Relaxed point defects in PrBi2AuO4 (P4/mmm)

Each is one defect in a periodic cell, named by the atoms that it adds and removes. Nearby atoms may have rearranged, and its site needn't be the most stable one. Unless it was free, the lattice is the bulk crystal's, which may come from another functional.

Bi in place of one O atom (Au8Bi17O31Pr8, charge +3, atomic moments summing to 1.4 μB), loosely relaxed in r2SCAN:
64
Lattice="-7.8768 -7.8768 0 7.8768 -7.8768 0 0 -7.8768 9.1464" pbc="T T T"
Pr -4.012 -7.827 0.011
Pr 4.031 -7.832 0.053
O -0.018 -2.094 1.326
O -3.967 -9.79 1.428
O -1.977 -7.84 1.431
O -0.008 -5.919 1.417
O -1.974 -4.012 1.415
O 1.962 -4.003 1.413
O -1.96 -11.772 1.549
O 0.008 -9.797 1.498
O 3.92 -9.818 1.462
O 6.185 -7.86 1.519
O -6.252 -7.81 1.547
O 1.975 -7.842 1.462
O -3.898 -5.902 1.515
O 3.877 -5.881 1.532
O 1.938 -11.804 1.555
Bi -5.917 -9.936 2.438
Bi 5.898 -9.96 2.457
Bi -1.934 -9.714 2.567
Bi 1.945 -9.741 2.587
Bi -1.871 -5.936 2.566
Bi 1.853 -5.932 2.57
Bi -0.061 -14.955 2.926
Bi 2.594 -13.268 3.066
Bi -2.644 -13.183 3.098
Au -3.906 -15.666 4.513
Au 0.007 -11.795 4.52
Au -4.062 -11.2 4.516
Au -4.003 -7.926 4.516
Au -0.032 -7.831 4.537
Au 0.014 -17.121 4.59
Au 4.188 -11.51 4.581
Au -0.001 -4.116 4.635
Bi 2.024 -9.904 6.447
Bi -2.019 -9.89 6.461
Bi -2.053 -17.726 6.619
Bi 2.056 -17.707 6.639
Bi -5.949 -13.784 6.583
Bi -2.002 -13.821 6.573
Bi 2.034 -13.826 6.571
Bi 5.947 -13.781 6.581
O 0.021 -13.855 7.533
O 0.026 -9.945 7.475
O -5.89 -15.789 7.562
O 5.896 -15.789 7.575
O -3.978 -13.765 7.629
O -1.994 -11.854 7.587
O 2.014 -11.855 7.579
O -1.951 -19.677 7.679
O 1.963 -19.682 7.68
O -3.978 -17.71 7.681
O 0.007 -17.724 7.712
O 4.004 -17.714 7.708
O -2.032 -15.723 7.695
O 2.055 -15.733 7.703
O 3.997 -13.778 7.657
O 0.002 -21.664 7.807
Pr 0.001 -8.094 8.853
Pr 0.005 -11.878 9.022
Pr 0.007 -19.598 9.121
Pr 0.009 -15.759 9.088
Pr -3.948 -11.814 9.118
Pr 3.943 -11.805 9.116

Bi in place of one O atom (Au8Bi17O31Pr8, charge +5), relaxed in r2SCAN:
64
Lattice="-7.8768 -7.8768 0 7.8768 -7.8768 0 0 -7.8768 9.1464" pbc="T T T"
O 3.895 -9.769 1.388
O -3.946 -9.744 1.362
O -1.933 -7.852 1.399
O 1.925 -7.855 1.43
O -3.932 -5.914 1.416
O -0.004 -5.88 1.391
O 3.882 -5.899 1.415
O -1.991 -3.979 1.403
O 1.982 -3.97 1.415
O -0.01 -1.952 1.408
O -1.943 -11.823 1.455
O 1.925 -11.83 1.479
O 0.002 -9.794 1.456
O -1.508 -15.351 2.082
O 1.419 -15.274 2.105
Bi -5.79 -10.017 2.491
Bi 5.772 -10.025 2.496
Bi -1.939 -9.746 2.533
Bi -1.908 -5.955 2.508
Bi 1.893 -5.953 2.516
Bi 1.918 -9.753 2.551
Bi -2.502 -13.373 2.859
Bi 2.473 -13.378 2.868
Bi -0.052 -15.403 3.669
Au 0.004 -18.159 4.427
Au -0.011 -11.886 4.419
Au 4.138 -11.581 4.501
Au -4.034 -11.455 4.468
Au -0.045 -7.856 4.547
Au -4.056 -15.61 4.56
Au -3.778 -7.783 4.553
Au -0.01 -5.026 4.621
Bi -2.011 -17.688 6.537
Bi 2.027 -17.681 6.545
Bi -1.96 -13.663 6.518
Bi 1.985 -13.683 6.522
Bi -1.952 -9.761 6.539
Bi 1.959 -9.766 6.528
Bi -5.905 -13.788 6.638
Bi 5.909 -13.795 6.646
O -1.955 -15.68 7.547
O 0.017 -13.738 7.535
O -1.96 -19.635 7.601
O 1.974 -19.629 7.601
O -3.94 -17.675 7.587
O 0.01 -17.677 7.604
O 3.962 -17.673 7.605
O 1.987 -15.688 7.576
O -3.894 -13.708 7.605
O 3.915 -13.725 7.619
O -1.963 -11.743 7.58
O 1.978 -11.75 7.566
O 0.018 -9.773 7.609
O 0.018 -21.633 7.842
O -5.9 -15.738 7.788
O 5.915 -15.739 7.81
Pr 0.003 -19.546 9.042
Pr -3.824 -15.692 9.011
Pr 0.007 -15.705 9.027
Pr 3.947 -11.762 9.042
Pr 3.849 -15.706 9.054
Pr -3.948 -11.768 9.051
Pr 0.002 -11.776 9.064
Pr 0.007 -7.915 9.128

Bi in place of one O atom (Au8Bi17O31Pr8, charge -1), loosely relaxed in r2SCAN:
64
Lattice="-7.8768 -7.8768 0 7.8768 -7.8768 0 0 -7.8768 9.1464" pbc="T T T"
Pr -3.99 -7.871 0.01
Pr 4.003 -7.874 0.005
Pr -0.001 -11.871 0.1
O -5.995 -8.065 1.224
O 5.997 -8.03 1.243
O -0.005 -5.912 1.417
O -1.979 -3.974 1.43
O 1.965 -3.967 1.44
O -0.01 -2.085 1.363
O -3.898 -9.841 1.488
O -0.01 -9.846 1.515
O 3.885 -9.84 1.482
O -1.962 -7.848 1.478
O 1.955 -7.841 1.477
O -3.885 -5.904 1.511
O 3.848 -5.904 1.516
O -1.994 -11.79 1.592
O 1.976 -11.78 1.585
Bi -5.937 -9.827 2.459
Bi 5.943 -9.829 2.46
Bi -1.954 -9.775 2.6
Bi 1.958 -9.766 2.604
Bi -1.867 -5.889 2.579
Bi 1.862 -5.898 2.576
Bi -0.036 -14.564 2.711
Bi -2.717 -13.289 3.19
Bi 2.669 -13.283 3.165
Au 0.02 -11.948 4.461
Au 7.792 -11.72 4.515
Au -4.044 -7.953 4.504
Au 4.083 -8.009 4.467
Au -0.012 -7.93 4.529
Au -4.079 -11.156 4.626
Au 4.089 -11.199 4.609
Au 0.024 -16.424 4.754
Bi -5.927 -13.768 6.543
Bi 5.925 -13.771 6.531
Bi -2.057 -9.905 6.485
Bi 2.07 -9.916 6.483
Bi -1.881 -17.748 6.591
Bi 1.863 -17.735 6.586
Bi -1.974 -13.858 6.568
Bi 1.989 -13.858 6.562
O -5.876 -15.755 7.469
O 5.891 -15.758 7.476
O 0.015 -9.945 7.532
O -3.944 -13.796 7.608
O 0.016 -13.849 7.589
O 3.96 -13.797 7.625
O -1.979 -11.903 7.599
O 2 -11.895 7.604
O 0.001 -21.703 7.69
O -1.93 -19.784 7.733
O 1.932 -19.798 7.741
O -4.011 -17.733 7.731
O 4.048 -17.736 7.741
O -1.974 -15.733 7.692
O 1.989 -15.747 7.677
O 0.012 -17.831 7.869
Pr 0.007 -8.069 8.871
Pr 0.004 -11.851 9.043
Pr -3.913 -19.689 9.134
Pr 0.001 -15.792 9.14
Pr -3.959 -11.816 9.123

Bi in place of one O atom (Au8Bi17O31Pr8, charge -3), loosely relaxed in r2SCAN:
64
Lattice="-7.8768 -7.8768 0 7.8768 -7.8768 0 0 -7.8768 9.1464" pbc="T T T"
Pr 0 -11.85 0.045
Pr -3.895 -11.823 0.001
Pr -3.984 -7.883 0.014
Pr 3.985 -7.884 0.001
O -5.968 -8.034 1.276
O 5.952 -8.011 1.269
O 1.959 -11.754 1.446
O -1.97 -11.738 1.437
O -1.953 -7.867 1.449
O 1.949 -7.857 1.445
O -0.005 -5.924 1.372
O -0.011 -2.055 1.402
O -3.939 -9.852 1.475
O 3.924 -9.856 1.469
O -0.003 -9.831 1.468
O -3.836 -5.904 1.492
O 3.815 -5.902 1.49
O -1.957 -3.976 1.451
O 1.945 -3.97 1.451
Bi -5.928 -9.81 2.48
Bi 5.929 -9.798 2.476
Bi -1.844 -5.914 2.546
Bi 1.843 -5.922 2.543
Bi -1.936 -9.876 2.556
Bi 1.941 -9.88 2.553
Bi -0.002 -14.215 2.885
Bi -2.868 -13.52 3.345
Bi 2.855 -13.509 3.343
Au -0.05 -19.546 4.549
Au 0.027 -11.634 4.47
Au 4.032 -8.153 4.518
Au -3.995 -8.137 4.522
Au 3.991 -11.157 4.589
Au -3.981 -11.127 4.585
Au 0.021 -8.082 4.569
Au -0.01 -16.346 4.706
Bi -1.929 -17.762 6.549
Bi 1.899 -17.755 6.543
Bi -5.936 -13.791 6.518
Bi 5.926 -13.794 6.507
Bi -2.029 -9.872 6.502
Bi 2.023 -9.877 6.505
Bi -1.981 -13.828 6.583
Bi 1.987 -13.827 6.569
O -5.885 -15.717 7.54
O 5.894 -15.726 7.531
O 1.977 -15.749 7.629
O -3.941 -13.802 7.607
O 0.018 -13.83 7.583
O 3.945 -13.81 7.614
O -1.972 -11.912 7.635
O 1.986 -11.899 7.624
O 0.018 -9.877 7.632
O 0.001 -21.702 7.669
O -1.954 -19.817 7.664
O 1.951 -19.808 7.661
O -3.965 -17.739 7.725
O 3.988 -17.739 7.724
O -1.974 -15.724 7.654
O 0.008 -17.827 7.813
Pr 0.002 -7.999 9
Pr 3.896 -19.702 9.143
Pr 0.001 -15.815 9.105
Pr 0.003 -11.817 9.06

Bi in place of one O atom (Au8Bi17O31Pr8, charge +2, atomic moments summing to 0.6 μB), loosely relaxed in r2SCAN:
64
Lattice="-7.8768 -7.8768 0 7.8768 -7.8768 0 0 -7.8768 9.1464" pbc="T T T"
Pr 4.021 -7.844 0.061
O -5.94 -7.993 1.311
O -3.836 -9.862 1.441
O -1.939 -7.846 1.447
O -0.016 -5.909 1.377
O -1.975 -3.978 1.421
O 1.963 -3.946 1.415
O -0.035 -2.07 1.403
O 0.026 -9.832 1.45
O 3.872 -9.85 1.457
O 6.045 -7.922 1.469
O 1.946 -7.846 1.489
O -3.848 -5.913 1.487
O 3.813 -5.882 1.528
O -1.923 -11.885 1.609
O 1.93 -11.88 1.551
Bi -5.883 -9.845 2.42
Bi 5.884 -9.933 2.483
Bi 1.949 -9.772 2.581
Bi -1.903 -9.749 2.561
Bi -1.881 -5.927 2.566
Bi 1.812 -5.913 2.554
Bi -0.342 -14.74 3.028
Bi 2.548 -13.401 2.995
Bi -2.831 -13.132 3.189
Au 0.036 -11.967 4.521
Au -0.044 -7.926 4.537
Au 3.784 -7.776 4.531
Au 0.015 -16.906 4.576
Au 7.829 -11.819 4.628
Au 4.077 -11.581 4.578
Au -4.052 -10.969 4.57
Au -3.76 -7.817 4.557
Bi -1.988 -9.861 6.513
Bi 2.023 -9.891 6.462
Bi -2.044 -17.767 6.582
Bi 2.042 -17.718 6.631
Bi -5.93 -13.793 6.564
Bi -1.98 -13.818 6.565
Bi 2.033 -13.82 6.56
Bi 5.947 -13.809 6.567
O -5.889 -15.783 7.505
O 0.02 -13.834 7.54
O 5.929 -15.78 7.599
O -1.99 -15.746 7.622
O -3.981 -13.775 7.624
O 4.008 -13.796 7.646
O -1.985 -11.855 7.601
O 2.021 -11.877 7.59
O 0.057 -9.909 7.553
O -1.95 -19.689 7.683
O 1.968 -19.663 7.678
O -3.975 -17.735 7.666
O -0.007 -17.748 7.684
O 4.003 -17.704 7.709
O 2.04 -15.736 7.687
O 0.036 -21.677 7.801
Pr 0.013 -11.844 9.044
Pr 0.05 -8.053 8.979
Pr 0.007 -19.635 9.124
Pr 0.011 -15.771 9.066
Pr -3.973 -15.75 9.137
Pr -3.942 -11.825 9.111
Pr 3.95 -11.822 9.124

Au in place of one Pr atom (Au9Bi16O32Pr7, charge -2), loosely relaxed in r2SCAN:
64
Lattice="-7.8768 -7.8768 0 7.8768 -7.8768 0 0 -7.8768 9.1464" pbc="T T T"
Pr -4.009 -7.877 0.003
O -1.973 -11.828 1.48
O 1.968 -11.815 1.476
O -3.943 -9.857 1.485
O -0.014 -9.862 1.469
O 3.927 -9.85 1.483
O -1.982 -7.878 1.479
O 1.972 -7.876 1.466
O -3.938 -5.897 1.486
O -0.014 -5.893 1.469
O 3.927 -5.903 1.485
O -1.973 -3.925 1.482
O 1.967 -3.941 1.477
O 0.002 -13.77 1.596
O -5.857 -7.874 1.61
O 5.853 -7.875 1.594
O 0.004 -1.982 1.588
Bi -1.944 -13.813 2.611
Bi 1.944 -13.814 2.618
Bi -1.98 -9.862 2.56
Bi 1.978 -9.859 2.559
Bi -5.935 -9.817 2.615
Bi 5.939 -9.817 2.605
Bi -1.978 -5.893 2.559
Bi 1.977 -5.897 2.56
Au -0.003 -19.682 4.572
Au 0.011 -15.744 4.59
Au -3.945 -11.851 4.572
Au 0.018 -11.812 4.567
Au 3.936 -11.76 4.575
Au -3.929 -7.877 4.573
Au 0.018 -7.889 4.558
Au 3.909 -7.87 4.573
Bi -5.933 -13.818 6.538
Bi 5.927 -13.814 6.527
Bi -1.946 -9.819 6.528
Bi 1.94 -9.816 6.539
Bi -1.978 -17.736 6.583
Bi 1.979 -17.738 6.58
Bi -1.978 -13.774 6.584
Bi 1.979 -13.771 6.581
O -0.007 -21.645 7.546
O 5.863 -15.754 7.534
O -0.007 -9.867 7.549
O -5.863 -15.754 7.56
O -1.97 -19.688 7.663
O 1.974 -19.702 7.662
O -3.927 -17.725 7.659
O 0.013 -17.738 7.671
O 3.942 -17.733 7.659
O -1.973 -15.752 7.674
O 1.982 -15.754 7.668
O -3.929 -13.784 7.658
O 0.015 -13.77 7.669
O 3.943 -13.775 7.659
O -1.971 -11.823 7.664
O 1.974 -11.807 7.664
Au -0.006 -23.605 9.141
Pr -0.001 -19.776 9.142
Pr -0.003 -15.754 9.143
Pr 4.011 -15.753 9.142
Pr -3.937 -11.817 9.144
Pr 3.938 -11.815 9.144
Pr -0.002 -11.731 9.143

Au in place of one Pr atom (Au9Bi16O32Pr7, charge -1, atomic moments summing to 0.9 μB), loosely relaxed in r2SCAN:
64
Lattice="-7.8768 -7.8768 0 7.8768 -7.8768 0 0 -7.8768 9.1464" pbc="T T T"
Au 7.874 -7.875 0.001
Pr -0.004 -11.85 0.069
Pr -3.98 -7.877 0.086
O 6.061 -7.774 1.298
O 0.114 -1.834 1.334
O 1.979 -7.891 1.411
O -0.046 -5.899 1.435
O -1.998 -11.832 1.515
O 2.03 -11.727 1.488
O -3.964 -9.877 1.524
O -0.036 -9.845 1.526
O 4.022 -9.765 1.477
O -1.981 -7.885 1.54
O 3.937 -5.942 1.454
O -3.875 -5.835 1.504
O 1.943 -3.952 1.454
O -1.903 -3.843 1.474
O 0.086 -13.623 1.733
O -5.755 -7.796 1.753
Bi 6.003 -9.754 2.492
Bi 1.997 -5.887 2.536
Bi -1.913 -13.79 2.585
Bi -5.911 -9.792 2.601
Bi -1.96 -9.841 2.606
Bi 2.019 -9.798 2.572
Bi -1.929 -5.863 2.576
Bi 2.023 -13.72 2.698
Au 4.071 -11.55 4.54
Au 0.056 -7.865 4.541
Au -0.047 -15.764 4.6
Au -4.084 -12.087 4.605
Au 0.028 -11.791 4.568
Au -3.924 -7.873 4.569
Au 3.884 -7.835 4.584
Au 0.039 -3.979 4.572
Bi -2.024 -9.912 6.447
Bi 1.962 -13.789 6.534
Bi 5.911 -13.84 6.541
Bi 1.929 -17.771 6.567
Bi -2.001 -17.747 6.604
Bi -2.023 -13.833 6.569
Bi 1.91 -9.839 6.559
Bi -6.004 -13.88 6.653
O 5.756 -15.836 7.388
O -0.091 -10.003 7.416
O 3.875 -17.795 7.639
O 1.982 -15.744 7.6
O 0.033 -13.784 7.609
O 3.965 -13.753 7.621
O 1.998 -11.801 7.632
O 1.903 -19.781 7.675
O -1.944 -19.672 7.684
O -3.934 -17.688 7.687
O 0.038 -17.732 7.696
O -1.983 -15.74 7.72
O -4.018 -13.862 7.67
O -2.03 -11.906 7.653
O -0.125 -21.797 7.818
O -6.064 -15.857 7.855
Pr -0.002 -15.754 9.14
Pr 3.982 -15.754 9.057
Pr -3.938 -11.814 9.145
Pr 0.002 -11.779 9.073
Pr 3.939 -11.814 9.145

Au in place of one Bi atom (Au9Bi15O32Pr8, charge +2), loosely relaxed in r2SCAN:
64
Lattice="-7.8768 -7.8768 0 7.8768 -7.8768 0 0 -7.8768 9.1464" pbc="T T T"
Pr -3.925 -11.812 0.048
Pr -0.014 -7.883 0.041
Pr 3.946 -7.887 0.044
Pr -0.007 -3.935 0.041
O -0.053 -13.782 1.431
O -5.926 -7.92 1.445
O -1.952 -11.824 1.547
O 1.969 -11.782 1.453
O -0.017 -9.857 1.533
O 3.943 -9.867 1.536
O -3.939 -9.838 1.541
O -1.996 -7.866 1.541
O 1.961 -7.86 1.527
O 5.91 -7.87 1.542
O -3.92 -5.917 1.472
O 0.011 -5.906 1.536
O 3.911 -5.911 1.547
O -1.986 -3.955 1.545
O 1.968 -3.952 1.531
O -0.03 -1.951 1.533
Au 1.953 -13.789 1.7
Bi -2.024 -13.793 2.623
Bi -5.915 -9.911 2.619
Bi 5.901 -9.854 2.607
Bi -1.974 -9.844 2.605
Bi 1.962 -9.772 2.617
Bi -1.9 -5.909 2.634
Bi 1.968 -5.906 2.639
Au 2.957 -15.483 4.437
Au 0.331 -14.685 4.39
Au 3.653 -12.811 4.425
Au 1.022 -12.052 4.433
Au -3.888 -11.806 4.569
Au -7.814 -11.747 4.556
Au -0.057 -7.906 4.551
Au 3.851 -7.946 4.572
Bi -1.973 -17.721 6.568
Bi 1.986 -17.727 6.609
Bi -5.908 -13.787 6.579
Bi -1.974 -13.8 6.605
Bi 5.906 -13.77 6.597
Bi -1.974 -9.856 6.569
Bi 1.963 -9.847 6.611
Bi 1.977 -13.788 6.76
O -0.001 -21.657 7.647
O -1.973 -19.672 7.638
O -0.025 -17.705 7.641
O 5.893 -15.777 7.629
O -0.021 -9.862 7.644
O 1.974 -19.692 7.667
O -3.905 -17.741 7.652
O 3.965 -17.717 7.655
O -5.917 -15.755 7.665
O -1.962 -15.772 7.651
O -3.937 -13.793 7.668
O -1.955 -11.805 7.651
O 1.967 -15.817 7.775
O -0.06 -13.782 7.756
O 4.029 -13.791 7.772
O 1.981 -11.756 7.779
Pr -0.013 -19.667 9.124
Pr -3.934 -15.773 9.136
Pr -3.922 -11.814 9.136
Pr -0.03 -7.895 9.119

Au in place of one Bi atom (Au9Bi15O32Pr8, charge +4), loosely relaxed in r2SCAN:
64
Lattice="-7.8768 -7.8768 0 7.8768 -7.8768 0 0 -7.8768 9.1464" pbc="T T T"
Pr 3.914 -7.872 0.021
Pr 3.915 -3.944 0.018
Pr -0.03 -7.872 0.067
Pr -0.03 -3.942 0.068
O -0.052 -13.784 1.409
O -1.985 -11.777 1.446
O 5.891 -7.914 1.448
O 1.937 -11.783 1.462
O 3.882 -9.853 1.498
O -3.994 -9.838 1.495
O 0.005 -9.833 1.52
O -5.939 -7.907 1.46
O -2.015 -7.82 1.509
O 1.954 -7.834 1.538
O -3.957 -5.908 1.495
O 3.906 -5.907 1.511
O -2.016 -3.993 1.512
O 1.954 -3.98 1.537
O 0.002 -1.98 1.522
O -0.024 -5.907 1.635
Au 1.931 -13.783 1.738
Bi -1.993 -13.784 2.526
Bi -2.014 -9.847 2.532
Bi 5.862 -9.843 2.536
Bi -5.905 -9.88 2.582
Bi 1.97 -9.812 2.584
Bi -2.054 -5.907 2.614
Bi 1.99 -5.908 2.588
Au 1.504 -15.365 4.344
Au 1.487 -12.21 4.349
Au -3.816 -15.819 4.562
Au -1.053 -15.731 4.574
Au -1.074 -11.834 4.581
Au -3.833 -11.736 4.563
Au 4.103 -11.73 4.587
Au -3.762 -7.977 4.588
Bi -2.022 -17.727 6.62
Bi 1.954 -17.674 6.599
Bi -5.887 -13.786 6.599
Bi 5.834 -13.785 6.594
Bi 1.954 -9.898 6.598
Bi -2.023 -9.84 6.624
Bi -1.99 -13.784 6.669
Bi 1.929 -13.785 6.709
O -0.011 -21.662 7.563
O 1.954 -19.698 7.615
O -0.023 -17.716 7.639
O -5.923 -15.749 7.614
O -0.021 -9.854 7.641
O -2 -19.726 7.656
O -3.97 -17.737 7.658
O 3.907 -17.709 7.661
O -1.993 -15.793 7.707
O 1.938 -15.788 7.732
O 5.876 -15.72 7.659
O -3.978 -13.784 7.68
O -0.039 -13.784 7.738
O 3.936 -13.786 7.678
O -1.994 -11.777 7.709
O 1.938 -11.782 7.732
Pr -0.032 -19.665 9.082
Pr 3.916 -19.672 9.126
Pr -3.96 -15.773 9.123
Pr -0.032 -7.904 9.083

Au in place of one Bi atom (Au9Bi15O32Pr8, charge -2), loosely relaxed in r2SCAN:
64
Lattice="-7.8768 -7.8768 0 7.8768 -7.8768 0 0 -7.8768 9.1464" pbc="T T T"
Pr 0.015 -15.736 0.029
Pr -3.922 -11.806 0.032
Pr 0.016 -11.832 0.03
Pr 3.919 -11.835 0.033
Pr -3.96 -7.858 0.035
Pr -0.017 -7.886 0.03
Pr 3.955 -7.886 0.033
Pr -0.019 -3.928 0.027
O -0.184 -13.784 1.345
O 1.969 -11.625 1.345
O -5.91 -8.058 1.353
O -3.777 -5.907 1.375
O -1.98 -11.775 1.533
O -3.902 -9.86 1.534
O -0.054 -9.834 1.528
O 3.98 -9.831 1.534
O -1.969 -7.913 1.535
O 1.964 -7.877 1.491
O 5.898 -7.915 1.535
O -0.024 -5.907 1.504
O 3.937 -5.907 1.512
O -1.967 -3.899 1.534
O 1.963 -3.937 1.491
O -0.054 -1.98 1.526
Bi -1.914 -13.784 2.582
Bi 1.966 -9.887 2.573
Bi -5.911 -9.806 2.573
Bi -1.969 -9.846 2.631
Bi 5.908 -9.845 2.635
Bi -2.024 -5.905 2.586
Bi 1.963 -5.907 2.585
Au 1.976 -13.804 2.798
Au 0.331 -15.442 4.448
Au 0.356 -12.134 4.429
Au 3.574 -15.479 4.471
Au 3.563 -12.109 4.462
Au -3.976 -15.729 4.617
Au -7.822 -11.794 4.601
Au -3.986 -11.838 4.614
Au 0.056 -7.901 4.598
Bi -5.906 -13.785 6.519
Bi -1.968 -17.721 6.562
Bi 1.973 -17.716 6.566
Bi -1.97 -13.785 6.56
Bi 1.969 -13.787 6.616
Bi 5.904 -13.786 6.556
Bi 1.97 -9.853 6.566
Bi -1.97 -9.845 6.562
O -0.001 -21.662 7.601
O -1.971 -19.684 7.642
O 1.97 -19.694 7.613
O -0.009 -17.715 7.648
O -5.908 -15.753 7.616
O 5.906 -15.763 7.645
O -3.938 -13.786 7.614
O -1.964 -11.808 7.648
O -0.008 -9.854 7.648
O -3.918 -17.73 7.653
O 3.959 -17.716 7.654
O -1.965 -15.76 7.65
O 1.972 -15.781 7.724
O -0.025 -13.784 7.704
O 3.987 -13.784 7.709
O 1.973 -11.79 7.721

Au in place of one Bi atom (Au9Bi15O32Pr8, charge -4), loosely relaxed in r2SCAN:
64
Lattice="-7.8768 -7.8768 0 7.8768 -7.8768 0 0 -7.8768 9.1464" pbc="T T T"
Pr 0.013 -15.738 0.013
Pr -3.899 -11.771 0.044
Pr 0.014 -11.827 0.013
Pr 3.912 -11.838 0.025
Pr -3.966 -7.851 0.026
Pr -0.012 -7.89 -0.001
Pr 3.977 -7.91 0.043
Pr -0.015 -3.917 0
O -0.338 -13.782 1.197
O 1.954 -11.53 1.248
O -5.925 -8.159 1.247
O -3.771 -5.907 1.303
O 0.028 -5.904 1.444
O -3.898 -9.842 1.549
O -0.059 -9.801 1.519
O 3.975 -9.843 1.54
O -1.952 -7.906 1.472
O 1.972 -7.883 1.49
O 3.941 -5.903 1.517
O -1.955 -3.907 1.474
O 1.971 -3.924 1.494
O -0.065 -2.007 1.521
O -1.986 -11.742 1.555
O 5.889 -7.944 1.557
Bi -2.056 -5.906 2.53
Bi -1.914 -13.778 2.561
Bi 1.949 -9.903 2.557
Bi -5.927 -9.785 2.552
Bi 1.952 -5.906 2.571
Bi 5.91 -9.869 2.653
Bi -1.96 -9.817 2.654
Au 1.78 -13.871 3.772
Au -0.016 -15.905 4.516
Au 4.03 -15.547 4.518
Au 3.972 -12.085 4.507
Au 0.055 -11.745 4.472
Au -3.874 -15.744 4.6
Au -3.878 -11.822 4.601
Au -0.114 -7.705 4.593
Au -0.112 -4.115 4.589
Bi -1.956 -17.715 6.51
Bi 1.975 -17.729 6.548
Bi -5.915 -13.782 6.467
Bi -1.981 -13.777 6.544
Bi -1.964 -9.836 6.512
Bi 1.977 -9.833 6.547
Bi 2.023 -13.774 6.645
Bi 5.904 -13.776 6.56
O 0.058 -21.659 7.588
O 1.971 -19.703 7.562
O -3.931 -17.716 7.638
O 0.016 -17.721 7.623
O 3.948 -17.722 7.635
O -5.905 -15.736 7.563
O -1.957 -15.741 7.633
O -3.945 -13.782 7.571
O -1.958 -11.822 7.634
O 0.015 -9.841 7.619
O -1.961 -19.668 7.66
O 1.991 -15.8 7.7
O 5.914 -15.774 7.659
O 0.002 -13.78 7.659
O 1.988 -11.754 7.712
O 4.006 -13.78 7.797

Au in place of one Bi atom (Au9Bi15O32Pr8, charge +3, atomic moments summing to 0.7 μB), loosely relaxed in r2SCAN:
64
Lattice="-7.8768 -7.8768 0 7.8768 -7.8768 0 0 -7.8768 9.1464" pbc="T T T"
Pr 3.91 -7.876 0.038
Pr 3.91 -3.94 0.036
Pr -0.039 -7.878 0.074
Pr -0.039 -3.936 0.074
O -0.076 -13.784 1.391
O 1.927 -11.767 1.433
O -5.949 -7.922 1.434
O -1.995 -11.779 1.454
O 3.877 -9.856 1.502
O -3.999 -9.836 1.5
O -0.006 -9.836 1.525
O 5.882 -7.911 1.456
O -2.022 -7.827 1.507
O -3.951 -5.907 1.474
O 3.893 -5.906 1.528
O -2.022 -3.985 1.508
O -0.008 -1.978 1.526
O 1.943 -7.842 1.555
O -0.027 -5.906 1.634
O 1.943 -3.972 1.552
Au 1.924 -13.783 1.704
Bi -1.988 -13.784 2.539
Bi -2.022 -9.842 2.547
Bi 5.855 -9.848 2.549
Bi -5.911 -9.867 2.591
Bi 1.964 -9.827 2.591
Bi -2.065 -5.905 2.608
Bi 1.982 -5.907 2.6
Au 1.564 -15.25 4.301
Au 1.551 -12.324 4.301
Au -3.795 -15.818 4.559
Au -0.985 -15.766 4.579
Au -0.999 -11.804 4.581
Au -3.808 -11.735 4.554
Au 4.158 -11.723 4.575
Au -3.714 -7.993 4.575
Bi -2.034 -17.727 6.609
Bi 1.948 -17.67 6.596
Bi -5.892 -13.785 6.59
Bi 5.822 -13.785 6.605
Bi 1.948 -9.901 6.594
Bi -2.034 -9.843 6.611
Bi -1.989 -13.785 6.661
Bi 1.928 -13.785 6.747
O -0.011 -21.662 7.561
O 1.945 -19.691 7.6
O -0.029 -17.717 7.635
O -5.931 -15.756 7.599
O -0.026 -9.853 7.635
O -2.008 -19.723 7.662
O -3.98 -17.737 7.661
O 3.897 -17.709 7.662
O -2.002 -15.785 7.708
O 5.869 -15.724 7.664
O -3.987 -13.783 7.672
O 3.944 -13.785 7.72
O -2.002 -11.783 7.709
O 1.933 -15.804 7.757
O -0.057 -13.784 7.766
O 1.933 -11.766 7.755
Pr -0.043 -19.663 9.081
Pr 3.91 -19.669 9.119
Pr -3.967 -15.775 9.118
Pr -0.042 -7.906 9.081

Au in place of one Bi atom (Au9Bi15O32Pr8, charge +1, atomic moments summing to 0.5 μB), loosely relaxed in r2SCAN:
64
Lattice="-7.8768 -7.8768 0 7.8768 -7.8768 0 0 -7.8768 9.1464" pbc="T T T"
Pr -0.014 -7.878 0.045
Pr -0.009 -3.936 0.05
Pr -3.93 -11.817 0.057
Pr 3.941 -7.884 0.054
O -0.045 -13.779 1.434
O -5.924 -7.915 1.447
O -1.952 -11.815 1.534
O 1.97 -11.784 1.453
O -0.009 -9.858 1.535
O 3.951 -9.863 1.533
O -3.95 -9.84 1.548
O -1.994 -7.879 1.533
O 1.959 -7.866 1.532
O -3.917 -5.92 1.475
O -0.001 -5.906 1.544
O 1.962 -3.944 1.541
O -0.035 -1.951 1.527
O 5.911 -7.858 1.551
O 3.915 -5.91 1.558
O -1.987 -3.96 1.553
Au 1.957 -13.788 1.721
Bi -1.994 -13.786 2.648
Bi -5.915 -9.882 2.643
Bi 5.901 -9.852 2.618
Bi -1.973 -9.845 2.615
Bi 1.954 -9.801 2.641
Bi 1.962 -5.907 2.644
Bi -1.942 -5.91 2.653
Au 3.181 -15.437 4.434
Au 0.34 -14.922 4.39
Au 0.821 -12.094 4.418
Au 3.673 -12.545 4.465
Au -7.802 -11.753 4.56
Au -3.931 -11.814 4.576
Au 0.005 -7.933 4.553
Au 3.841 -7.929 4.584
Bi -1.977 -17.729 6.559
Bi 1.982 -17.705 6.588
Bi -5.907 -13.789 6.574
Bi -1.956 -13.795 6.587
Bi 5.882 -13.778 6.575
Bi -1.976 -9.852 6.562
Bi 1.964 -9.872 6.591
Bi 1.976 -13.787 6.707
O -0.007 -21.662 7.638
O -1.974 -19.685 7.632
O -0.03 -17.707 7.642
O 3.955 -17.717 7.649
O -1.965 -15.766 7.639
O 5.892 -15.785 7.641
O -0.016 -9.861 7.636
O 1.973 -19.685 7.658
O -3.901 -17.744 7.659
O -5.914 -15.765 7.66
O -3.933 -13.792 7.663
O -0.056 -13.78 7.746
O -1.959 -11.797 7.653
O 1.965 -15.806 7.765
O 4.016 -13.792 7.762
O 1.976 -11.766 7.775
Pr -0.019 -19.666 9.113
Pr -3.928 -15.779 9.127
Pr -3.919 -11.806 9.13
Pr -0.034 -7.899 9.113
